Relaxed structures: P63/mmc Ti(10-10) on Cmcm HfGe2(001)

4 cells of Ti(10-10) on 2 of HfGe2(001), with [2-423] along [100]; the film is strained by +3.2% and +0.6% in the plane and −1.7% along its normal. The learned potential PET-MAD placed the film on the substrate, for up to three pairs of terminations. DFT then relaxed up to 6 Å on each side of the interface, with the rest of the substrate held and the rest of the film rigid, and the same atoms of each slab alone.

The interface (Ge28Hf14Ti40), relaxed in r2SCAN+rVV10:
82
Lattice="-7.5595 0 0 1.8899 -7.4689 0 0 0 38.4" pbc="T T F"
Ge -5.665 -0.53 7.303
Ge -1.885 -0.53 7.303
Ge -3.772 -3.76 7.425
Ge 0.007 -3.76 7.425
Hf -5.669 -5.934 7.651
Hf -1.889 -5.934 7.651
Ge -5.665 -3.693 9.219
Ge -1.885 -3.693 9.219
Hf -3.778 -1.533 9.261
Hf 0.002 -1.533 9.261
Ge -3.779 -6.645 9.435
Ge 0 -6.645 9.435
Ge -3.777 -3.711 11.207
Ge 0.003 -3.711 11.207
Ge -5.669 -0.94 11.239
Ge -1.889 -0.94 11.239
Hf -5.67 -5.852 11.26
Hf -1.89 -5.852 11.26
Ge -3.78 -6.584 13.102
Ge 0 -6.584 13.102
Ge -5.67 -3.73 13.102
Ge -1.89 -3.73 13.102
Hf -3.78 -1.581 13.102
Hf 0 -1.581 13.102
Hf -5.674 -5.896 14.95
Hf -1.886 -5.891 14.934
Ge -3.783 -3.727 15.001
Ge -0.015 -3.721 15.005
Ge -5.647 -0.88 14.984
Ge -1.902 -0.948 14.969
Ge -0.052 -6.66 16.77
Ge -3.749 -6.538 16.798
Hf 0.012 -1.568 16.826
Ge -5.622 -3.715 16.895
Hf -3.76 -1.577 16.911
Ge -1.919 -3.736 17.003
Hf -5.768 -6.048 18.512
Hf -1.776 -5.959 18.729
Ge 0.043 -3.645 18.699
Ge -5.715 -0.616 18.749
Ge -1.824 -0.836 18.915
Ge -3.97 -3.906 19.03
Ti -4.014 -1.086 20.515
Ti -1.93 -3.217 20.603
Ti -4.185 -6.231 20.804
Ti -6.953 -1.716 20.767
Ti 0.576 -4.7 20.893
Ti 0.523 -7.386 21.287
Ti -4.601 -3.499 21.565
Ti -1.77 -5.769 21.678
Ti -5.22 -0.194 23.032
Ti -0.456 -3.54 23.087
Ti -2.829 -1.792 23.067
Ti -5.684 -5.615 23.17
Ti -3.11 -4.621 23.798
Ti -0.722 -6.432 23.933
Ti -5.423 -2.799 23.949
Ti -0.269 -0.846 23.875
Ti -4.484 -6.511 25.593
Ti 0.713 -4.644 25.593
Ti -1.649 -2.777 25.593
Ti -4.012 -0.909 25.593
Ti 0.475 -7.441 26.364
Ti -1.887 -5.574 26.364
Ti -4.25 -3.707 26.364
Ti -6.612 -1.84 26.364
Ti -3.301 -7.446 28.097
Ti -5.663 -5.579 28.097
Ti -0.466 -3.711 28.097
Ti -2.829 -1.844 28.097
Ti -0.706 -6.512 28.832
Ti -3.068 -4.645 28.832
Ti -5.43 -2.778 28.832
Ti -0.233 -0.91 28.832
Ti -4.486 -6.515 30.446
Ti 0.711 -4.648 30.446
Ti -1.651 -2.78 30.446
Ti -4.013 -0.913 30.446
Ti 0.47 -7.451 31.176
Ti -1.893 -5.584 31.176
Ti -4.255 -3.717 31.176
Ti -6.617 -1.85 31.176

The strained slab of P63/mmc Ti(10-10) alone (Ti40), relaxed in r2SCAN+rVV10:
40
Lattice="-7.5595 0 0 1.8899 -7.4689 0 0 0 24" pbc="T T F"
Ti -4.478 -6.521 6.723
Ti 0.719 -4.654 6.723
Ti -1.643 -2.787 6.723
Ti -4.006 -0.92 6.723
Ti 0.488 -7.447 7.473
Ti -1.875 -5.58 7.473
Ti -4.237 -3.712 7.473
Ti -6.599 -1.845 7.473
Ti -3.292 -7.449 9.108
Ti -5.655 -5.582 9.108
Ti -0.458 -3.715 9.108
Ti -2.82 -1.848 9.108
Ti -0.693 -6.512 9.884
Ti -3.055 -4.645 9.884
Ti -5.418 -2.778 9.884
Ti -0.221 -0.911 9.884
Ti -4.472 -6.517 11.611
Ti 0.725 -4.65 11.611
Ti -1.637 -2.783 11.611
Ti -4 -0.915 11.611
Ti 0.487 -7.447 12.382
Ti -1.875 -5.58 12.382
Ti -4.238 -3.713 12.382
Ti -6.6 -1.846 12.382
Ti -3.289 -7.452 14.115
Ti -5.652 -5.584 14.115
Ti -0.454 -3.717 14.115
Ti -2.817 -1.85 14.115
Ti -0.694 -6.518 14.85
Ti -3.056 -4.651 14.85
Ti -5.418 -2.784 14.85
Ti -0.221 -0.916 14.85
Ti -4.474 -6.521 16.464
Ti 0.723 -4.654 16.464
Ti -1.639 -2.786 16.464
Ti -4.001 -0.919 16.464
Ti 0.482 -7.457 17.193
Ti -1.881 -5.59 17.193
Ti -4.243 -3.723 17.193
Ti -6.605 -1.856 17.193
